Relaxed structures: P63/mmc Tc(10-11) on Cmcm ZrSi(111)

4 cells of Tc(10-11) on 2 of ZrSi(111), with [11-2-3] along [1-10]; the film is strained by +3.4% and −2.9% in the plane and +0.3% along its normal. The learned potential PET-MAD placed the film on the substrate, for up to three pairs of terminations. DFT then relaxed up to 6 Å on each side of the interface, with the rest of the substrate held and the rest of the film rigid, and the same atoms of each slab alone.

The interface (Si20Tc48Zr20), relaxed in r2SCAN+rVV10:
88
Lattice="5.3108 0 0 -2.6447 10.2856 0 0 0 38.4" pbc="T T F"
Si 0.139 4.822 7.386
Si 1.472 9.965 7.386
Zr 0.047 2.155 7.758
Zr 1.381 7.298 7.758
Si 2.669 1.481 8.152
Zr 2.703 4.222 8.244
Si -1.308 6.624 8.152
Zr -1.274 9.365 8.244
Si 4.043 2.442 10.05
Si 0.065 7.585 10.05
Zr 0.044 4.86 10.203
Zr 1.378 10.003 10.203
Zr 1.331 1.773 10.731
Zr 2.664 6.915 10.731
Si 2.606 4.189 10.926
Si -1.372 9.332 10.926
Si 2.722 0.005 12.596
Si -1.256 5.148 12.596
Zr 4.017 2.414 12.77
Zr 0.039 7.557 12.77
Zr 1.316 4.481 13.307
Zr 2.649 9.624 13.307
Si 1.278 1.747 13.48
Si 2.611 6.89 13.48
Si 2.724 2.711 15.176
Si -1.248 7.861 15.184
Zr 3.991 5.129 15.33
Zr 0.032 10.276 15.353
Zr 1.319 7.213 15.887
Zr -0.025 2.066 15.957
Si 1.273 4.47 16.005
Si 2.649 9.624 16.021
Si 2.669 5.466 17.701
Si 1.378 0.321 17.814
Zr 2.585 2.756 17.939
Zr -1.366 7.839 17.982
Zr -0.076 4.775 18.322
Zr 1.329 9.932 18.311
Si 1.26 7.266 18.658
Si -0.146 2.081 18.865
Tc 2.724 5.505 20.18
Tc 1.66 0.983 20.287
Tc -0.322 8.831 20.415
Tc 1.054 3.585 20.518
Tc 0.158 6.261 20.561
Tc 3.644 3.077 20.689
Tc 2.361 8.171 20.673
Tc 4.347 0.524 20.832
Tc -0.58 4.664 22.408
Tc -1.317 7.173 22.433
Tc 0.193 2.099 22.506
Tc -1.817 9.799 22.458
Tc 2.754 1.422 22.697
Tc 1.489 6.566 22.689
Tc 0.774 9.095 22.703
Tc 2.119 4.025 22.772
Tc 4.627 0.513 24.517
Tc 3.969 3.081 24.539
Tc 2.675 8.247 24.544
Tc 3.349 5.667 24.577
Tc 1.291 2.409 24.843
Tc 0.581 4.966 24.8
Tc -0.013 7.551 24.781
Tc -0.653 10.135 24.832
Tc 3.143 1.515 26.593
Tc 2.482 4.087 26.593
Tc 1.821 6.658 26.593
Tc 1.16 9.229 26.593
Tc 0.487 0.83 26.924
Tc -0.174 3.401 26.924
Tc -0.835 5.973 26.924
Tc -1.497 8.544 26.924
Tc 1.67 2.509 28.753
Tc 1.009 5.08 28.753
Tc 0.348 7.652 28.753
Tc -0.314 10.223 28.753
Tc 4.298 1.818 29.005
Tc 3.637 4.389 29.005
Tc 2.975 6.96 29.005
Tc 2.314 9.532 29.005
Tc 0.841 0.928 30.753
Tc 0.18 3.499 30.753
Tc -0.482 6.071 30.753
Tc -1.143 8.642 30.753
Tc 3.457 0.196 31.026
Tc 2.795 2.767 31.026
Tc 2.134 5.339 31.026
Tc 1.473 7.91 31.026

The strained slab of P63/mmc Tc(10-11) alone (Tc48), relaxed in r2SCAN+rVV10:
48
Lattice="5.3108 0 0 -2.6447 10.2856 0 0 0 24" pbc="T T F"
Tc 0.751 3.485 6.73
Tc -0.572 8.617 6.726
Tc 1.803 0.985 6.822
Tc 0.481 6.137 6.821
Tc 4.571 0.361 6.953
Tc 3.497 2.925 7.016
Tc 3.235 5.501 6.96
Tc 2.182 8.08 7.015
Tc 0.222 2.029 8.774
Tc -0.543 4.555 8.794
Tc -1.106 7.169 8.772
Tc -1.87 9.7 8.8
Tc 2.803 1.315 9.035
Tc 2.095 3.905 8.959
Tc 1.475 6.457 9.034
Tc 0.767 9.045 8.956
Tc 4.66 0.428 10.862
Tc 4.017 2.998 10.852
Tc 3.34 5.572 10.863
Tc 2.694 8.14 10.851
Tc 1.323 2.321 11.119
Tc 0.63 4.885 11.125
Tc 0.007 7.467 11.121
Tc -0.685 10.03 11.129
Tc 3.155 1.422 12.902
Tc 2.494 3.993 12.902
Tc 1.833 6.565 12.902
Tc 1.172 9.136 12.902
Tc 0.499 0.737 13.234
Tc -0.162 3.308 13.234
Tc -0.823 5.879 13.234
Tc -1.484 8.451 13.234
Tc 1.682 2.416 15.063
Tc 1.021 4.987 15.063
Tc 0.36 7.558 15.063
Tc -0.301 10.13 15.063
Tc 4.31 1.724 15.315
Tc 3.649 4.296 15.315
Tc 2.987 6.867 15.315
Tc 2.326 9.439 15.315
Tc 0.853 0.835 17.063
Tc 0.192 3.406 17.063
Tc -0.47 5.978 17.063
Tc -1.131 8.549 17.063
Tc 3.469 0.103 17.336
Tc 2.808 2.674 17.336
Tc 2.146 5.245 17.336
Tc 1.485 7.817 17.336
